Relaxed structures from a DFT study of the surface groups on β-Si3N4(10-10) with 4.5 NH2 and 4.5 NH per nm²

They can include metastable forms, forms that only their symmetry keeps from distorting, and reference structures, such as a clean host or a free molecule. Many lattices were held, and may come from another functional. Learned potentials proposed many of the starting structures, and made any amorphous part.

A slab (30 H, 54 N and 36 Si atoms), relaxed in r2SCAN+rVV10 with the first 48 atoms held:
120
Lattice="11.5584 0 0 -1.5723 11.451 0 0 0 19" pbc="T T F"
H 10.957 0.417 4.75
H 8.768 2.326 4.75
H 6.58 4.234 4.75
H 4.391 6.143 4.75
H 2.203 8.051 4.75
H 0.014 9.96 4.75
H 4.838 0.961 5.909
H 2.649 2.87 5.909
H 0.461 4.778 5.909
H 9.831 6.686 5.909
H 7.642 8.595 5.909
H 5.454 10.504 5.909
Si 10.872 0.317 6.227
Si 8.683 2.225 6.227
Si 6.495 4.134 6.227
Si 4.306 6.042 6.227
Si 2.118 7.951 6.227
Si -0.071 9.859 6.227
N 5.232 0.477 6.705
N 9.247 0.663 6.725
N 3.044 2.386 6.705
N 7.058 2.571 6.725
N 0.855 4.294 6.705
N 4.87 4.48 6.725
N 10.225 6.203 6.705
N 2.681 6.388 6.725
N 8.037 8.111 6.705
N 0.493 8.297 6.725
N 5.848 10.02 6.705
N 9.863 10.205 6.725
N 0.355 1.511 6.929
N 9.725 3.42 6.929
N 7.536 5.328 6.929
N 5.348 7.237 6.929
N 3.159 9.145 6.929
N 0.971 11.054 6.929
Si 1.998 1.187 7.379
Si -0.191 3.095 7.379
Si 9.18 5.003 7.379
Si 6.991 6.912 7.379
Si 4.802 8.821 7.379
Si 2.614 10.729 7.379
Si 6.138 1.516 7.747
Si 3.95 3.425 7.747
Si 1.761 5.333 7.747
Si -0.427 7.242 7.747
Si 8.943 9.15 7.747
Si 6.754 11.059 7.747
N 7.25 0.599 8.694
N 5.062 2.508 8.694
N 2.873 4.416 8.694
N 0.685 6.325 8.694
N 10.055 8.233 8.694
N 7.866 10.142 8.694
N 2.126 1.266 9.108
N -0.063 3.175 9.108
N 9.306 5.083 9.108
N 7.119 6.992 9.108
N 4.93 8.9 9.108
N 2.741 10.808 9.108
Si 3.24 0.342 10.059
Si 1.052 2.251 10.059
Si 10.422 4.159 10.059
Si 8.233 6.068 10.059
Si 6.045 7.976 10.059
Si 3.856 9.885 10.059
Si 7.369 0.723 10.42
Si 5.18 2.631 10.42
Si 2.991 4.54 10.42
Si 0.803 6.449 10.42
Si 10.173 8.357 10.42
Si 7.984 10.266 10.42
N 9.002 0.389 10.894
N 6.813 2.298 10.893
N 4.625 4.206 10.894
N 2.436 6.115 10.894
N 0.248 8.023 10.893
N 9.618 9.932 10.893
N 0.158 1.208 11.117
N 4.142 1.416 11.058
N 9.527 3.116 11.117
N 1.953 3.325 11.058
N 7.339 5.025 11.117
N -0.235 5.234 11.058
N 5.151 6.934 11.117
N 9.135 7.141 11.058
N 2.962 8.842 11.117
N 6.946 9.051 11.058
N 0.774 10.75 11.117
N 4.758 10.959 11.058
Si 10.087 1.542 11.593
Si 7.898 3.45 11.593
Si 5.71 5.359 11.593
Si 3.521 7.267 11.593
Si 1.332 9.175 11.593
Si -0.856 11.084 11.593
H 4.532 0.954 11.871
H 2.343 2.863 11.871
H 0.154 4.771 11.871
H 9.525 6.679 11.871
H 7.336 8.588 11.871
H 5.147 10.497 11.872
N 10.036 1.283 13.302
N 7.846 3.189 13.302
N 5.658 5.099 13.302
N 3.471 7.008 13.302
N 1.281 8.915 13.302
N -0.907 10.824 13.302
H 9.127 1.526 13.688
H 6.937 3.434 13.687
H 4.749 5.343 13.687
H 2.561 7.251 13.688
H 0.372 9.161 13.687
H 9.742 11.068 13.687
H 10.744 1.794 13.819
H 8.554 3.699 13.819
H 6.366 5.61 13.819
H 4.178 7.52 13.819
H 1.989 9.425 13.819
H -0.2 11.336 13.819

A slab (30 H, 54 N and 36 Si atoms), relaxed in rev-vdW-DF2 with the first 48 atoms held:
120
Lattice="11.5584 0 0 -1.5723 11.451 0 0 0 19" pbc="T T F"
H 10.957 0.417 4.75
H 8.768 2.326 4.75
H 6.58 4.234 4.75
H 4.391 6.143 4.75
H 2.203 8.051 4.75
H 0.014 9.96 4.75
H 4.838 0.961 5.909
H 2.649 2.87 5.909
H 0.461 4.778 5.909
H 9.831 6.686 5.909
H 7.642 8.595 5.909
H 5.454 10.504 5.909
Si 10.872 0.317 6.227
Si 8.683 2.225 6.227
Si 6.495 4.134 6.227
Si 4.306 6.042 6.227
Si 2.118 7.951 6.227
Si -0.071 9.859 6.227
N 5.232 0.477 6.705
N 9.247 0.663 6.725
N 3.044 2.386 6.705
N 7.058 2.571 6.725
N 0.855 4.294 6.705
N 4.87 4.48 6.725
N 10.225 6.203 6.705
N 2.681 6.388 6.725
N 8.037 8.111 6.705
N 0.493 8.297 6.725
N 5.848 10.02 6.705
N 9.863 10.205 6.725
N 0.355 1.511 6.929
N 9.725 3.42 6.929
N 7.536 5.328 6.929
N 5.348 7.237 6.929
N 3.159 9.145 6.929
N 0.971 11.054 6.929
Si 1.998 1.187 7.379
Si -0.191 3.095 7.379
Si 9.18 5.003 7.379
Si 6.991 6.912 7.379
Si 4.802 8.821 7.379
Si 2.614 10.729 7.379
Si 6.138 1.516 7.747
Si 3.95 3.425 7.747
Si 1.761 5.333 7.747
Si -0.427 7.242 7.747
Si 8.943 9.15 7.747
Si 6.754 11.059 7.747
N 7.251 0.6 8.705
N 5.063 2.509 8.705
N 2.874 4.417 8.705
N 0.686 6.326 8.705
N 10.056 8.234 8.705
N 7.867 10.143 8.706
N 2.128 1.268 9.12
N -0.061 3.177 9.12
N 9.309 5.085 9.12
N 7.121 6.994 9.12
N 4.932 8.902 9.12
N 2.743 10.811 9.12
Si 3.25 0.353 10.084
Si 1.062 2.262 10.083
Si 10.431 4.17 10.083
Si 8.243 6.079 10.084
Si 6.055 7.987 10.083
Si 3.866 9.896 10.083
Si 7.383 0.738 10.439
Si 5.195 2.647 10.439
Si 3.006 4.555 10.439
Si 0.818 6.464 10.439
Si 10.188 8.372 10.439
Si 7.999 10.281 10.439
N 9.021 0.41 10.914
N 6.833 2.318 10.914
N 4.644 4.227 10.914
N 2.456 6.136 10.914
N 0.268 8.044 10.914
N 9.637 9.952 10.914
N 4.153 1.431 11.092
N 1.965 3.34 11.092
N -0.224 5.248 11.092
N 9.146 7.157 11.092
N 6.958 9.065 11.092
N 4.769 10.974 11.092
N 0.179 1.23 11.176
N 9.549 3.139 11.176
N 7.36 5.047 11.176
N 5.172 6.956 11.176
N 2.983 8.864 11.176
N 0.795 10.773 11.176
Si 10.101 1.556 11.649
Si 7.913 3.465 11.649
Si 5.724 5.373 11.649
Si 3.536 7.282 11.649
Si 1.347 9.19 11.65
Si -0.841 11.099 11.649
H 4.551 0.958 11.907
H 2.362 2.866 11.907
H 0.174 4.775 11.907
H 9.545 6.683 11.907
H 7.355 8.592 11.908
H 5.167 10.501 11.907
N 10.026 1.27 13.366
N 7.838 3.179 13.366
N 5.65 5.088 13.366
N 3.461 6.995 13.366
N 1.273 8.904 13.366
N -0.915 10.813 13.366
H 9.099 1.511 13.736
H 6.91 3.421 13.737
H 4.722 5.329 13.737
H 2.533 7.237 13.736
H 0.345 9.146 13.737
H 9.715 11.055 13.737
H 10.725 1.793 13.901
H 8.538 3.702 13.901
H 6.349 5.611 13.901
H 4.16 7.519 13.901
H 1.972 9.427 13.901
H -0.216 11.337 13.901

A slab (30 H, 54 N and 36 Si atoms), relaxed in PBEsol with the first 48 atoms held:
120
Lattice="11.5584 0 0 -1.5723 11.451 0 0 0 19" pbc="T T F"
H 10.957 0.417 4.75
H 8.768 2.326 4.75
H 6.58 4.234 4.75
H 4.391 6.143 4.75
H 2.203 8.051 4.75
H 0.014 9.96 4.75
H 4.838 0.961 5.909
H 2.649 2.87 5.909
H 0.461 4.778 5.909
H 9.831 6.686 5.909
H 7.642 8.595 5.909
H 5.454 10.504 5.909
Si 10.872 0.317 6.227
Si 8.683 2.225 6.227
Si 6.495 4.134 6.227
Si 4.306 6.042 6.227
Si 2.118 7.951 6.227
Si -0.071 9.859 6.227
N 5.232 0.477 6.705
N 9.247 0.663 6.725
N 3.044 2.386 6.705
N 7.058 2.571 6.725
N 0.855 4.294 6.705
N 4.87 4.48 6.725
N 10.225 6.203 6.705
N 2.681 6.388 6.725
N 8.037 8.111 6.705
N 0.493 8.297 6.725
N 5.848 10.02 6.705
N 9.863 10.205 6.725
N 0.355 1.511 6.929
N 9.725 3.42 6.929
N 7.536 5.328 6.929
N 5.348 7.237 6.929
N 3.159 9.145 6.929
N 0.971 11.054 6.929
Si 1.998 1.187 7.379
Si -0.191 3.095 7.379
Si 9.18 5.003 7.379
Si 6.991 6.912 7.379
Si 4.802 8.821 7.379
Si 2.614 10.729 7.379
Si 6.138 1.516 7.747
Si 3.95 3.425 7.747
Si 1.761 5.333 7.747
Si -0.427 7.242 7.747
Si 8.943 9.15 7.747
Si 6.754 11.059 7.747
N 7.253 0.602 8.702
N 5.064 2.51 8.702
N 2.876 4.419 8.702
N 0.687 6.327 8.702
N 10.057 8.236 8.702
N 7.869 10.144 8.702
N 2.13 1.268 9.117
N -0.059 3.177 9.117
N 9.311 5.085 9.117
N 7.123 6.994 9.117
N 4.934 8.902 9.117
N 2.746 10.811 9.117
Si 3.246 0.346 10.075
Si 1.057 2.255 10.075
Si 10.427 4.164 10.075
Si 8.239 6.072 10.075
Si 6.05 7.981 10.075
Si 3.862 9.889 10.075
Si 7.373 0.726 10.434
Si 5.184 2.635 10.434
Si 2.996 4.543 10.434
Si 0.808 6.452 10.434
Si 10.177 8.36 10.434
Si 7.989 10.269 10.434
N 9.007 0.393 10.914
N 6.818 2.301 10.914
N 4.63 4.21 10.914
N 2.441 6.118 10.914
N 0.253 8.027 10.914
N 9.623 9.935 10.914
N 0.165 1.214 11.147
N 4.151 1.414 11.093
N 9.536 3.122 11.147
N 1.962 3.323 11.093
N 7.347 5.031 11.147
N -0.226 5.231 11.093
N 5.159 6.939 11.147
N 9.144 7.139 11.093
N 2.97 8.848 11.147
N 6.955 9.048 11.093
N 0.782 10.756 11.147
N 4.767 10.957 11.093
Si 10.092 1.544 11.629
Si 7.904 3.453 11.629
Si 5.715 5.361 11.629
Si 3.527 7.27 11.629
Si 1.338 9.178 11.629
Si -0.85 11.087 11.629
H 4.626 0.889 11.836
H 2.437 2.798 11.837
H 0.249 4.706 11.837
H 9.619 6.614 11.836
H 7.43 8.523 11.837
H 5.242 10.432 11.837
N 10.026 1.283 13.347
N 7.838 3.192 13.346
N 5.65 5.1 13.346
N 3.461 7.008 13.347
N 1.273 8.917 13.346
N -0.915 10.825 13.346
H 9.097 1.558 13.705
H 6.909 3.467 13.705
H 4.72 5.374 13.705
H 2.531 7.283 13.705
H 0.344 9.192 13.705
H 9.713 11.1 13.705
H 10.729 1.825 13.859
H 8.542 3.734 13.859
H 6.353 5.643 13.858
H 4.164 7.551 13.859
H 1.976 9.459 13.859
H -0.213 11.368 13.858

A slab (30 H, 54 N and 36 Si atoms), relaxed in HSE06-D3(BJ) with the first 48 atoms held:
120
Lattice="11.5584 0 0 -1.5723 11.451 0 0 0 19" pbc="T T F"
H 10.957 0.417 4.75
H 8.768 2.326 4.75
H 6.58 4.234 4.75
H 4.391 6.143 4.75
H 2.203 8.051 4.75
H 0.014 9.96 4.75
H 4.838 0.961 5.909
H 2.649 2.87 5.909
H 0.461 4.778 5.909
H 9.831 6.686 5.909
H 7.642 8.595 5.909
H 5.454 10.504 5.909
Si 10.872 0.317 6.227
Si 8.683 2.225 6.227
Si 6.495 4.134 6.227
Si 4.306 6.042 6.227
Si 2.118 7.951 6.227
Si -0.071 9.859 6.227
N 5.232 0.477 6.705
N 9.247 0.663 6.725
N 3.044 2.386 6.705
N 7.058 2.571 6.725
N 0.855 4.294 6.705
N 4.87 4.48 6.725
N 10.225 6.203 6.705
N 2.681 6.388 6.725
N 8.037 8.111 6.705
N 0.493 8.297 6.725
N 5.848 10.02 6.705
N 9.863 10.205 6.725
N 0.355 1.511 6.929
N 9.725 3.42 6.929
N 7.536 5.328 6.929
N 5.348 7.237 6.929
N 3.159 9.145 6.929
N 0.971 11.054 6.929
Si 1.998 1.187 7.379
Si -0.191 3.095 7.379
Si 9.18 5.003 7.379
Si 6.991 6.912 7.379
Si 4.802 8.821 7.379
Si 2.614 10.729 7.379
Si 6.138 1.516 7.747
Si 3.95 3.425 7.747
Si 1.761 5.333 7.747
Si -0.427 7.242 7.747
Si 8.943 9.15 7.747
Si 6.754 11.059 7.747
N 7.25 0.598 8.686
N 5.062 2.507 8.686
N 2.873 4.415 8.686
N 0.685 6.324 8.686
N 10.055 8.233 8.686
N 7.866 10.141 8.686
N 2.132 1.274 9.1
N -0.057 3.183 9.1
N 9.313 5.091 9.1
N 7.125 7 9.1
N 4.936 8.908 9.1
N 2.748 10.817 9.1
Si 3.243 0.346 10.042
Si 1.055 2.255 10.042
Si 10.425 4.163 10.042
Si 8.236 6.072 10.042
Si 6.048 7.98 10.042
Si 3.859 9.889 10.042
Si 7.364 0.718 10.405
Si 5.175 2.627 10.405
Si 2.986 4.535 10.405
Si 0.798 6.444 10.405
Si 10.168 8.352 10.405
Si 7.979 10.261 10.405
N 8.996 0.383 10.87
N 6.808 2.292 10.869
N 4.619 4.2 10.87
N 2.431 6.109 10.869
N 0.242 8.017 10.869
N 9.612 9.926 10.87
N 4.14 1.413 11.049
N 1.952 3.322 11.048
N -0.237 5.231 11.049
N 9.133 7.139 11.049
N 6.945 9.047 11.049
N 4.757 10.956 11.049
N 0.149 1.201 11.071
N 9.519 3.11 11.071
N 7.331 5.018 11.072
N 5.143 6.927 11.071
N 2.954 8.835 11.071
N 0.766 10.744 11.072
Si 10.082 1.54 11.549
Si 7.894 3.448 11.549
Si 5.705 5.357 11.549
Si 3.517 7.265 11.549
Si 1.329 9.174 11.549
Si -0.86 11.082 11.549
H 4.545 0.942 11.846
H 2.357 2.851 11.846
H 0.168 4.759 11.846
H 9.538 6.668 11.846
H 7.35 8.576 11.846
H 5.161 10.485 11.846
N 10.04 1.301 13.259
N 7.851 3.209 13.259
N 5.663 5.118 13.259
N 3.474 7.026 13.259
N 1.286 8.935 13.259
N -0.902 10.843 13.259
H 9.132 1.547 13.642
H 6.943 3.455 13.642
H 4.755 5.364 13.642
H 2.566 7.272 13.642
H 0.378 9.181 13.642
H 9.748 11.089 13.642
H 10.747 1.821 13.763
H 8.558 3.73 13.763
H 6.37 5.639 13.762
H 4.181 7.547 13.763
H 1.993 9.455 13.763
H -0.196 11.364 13.762
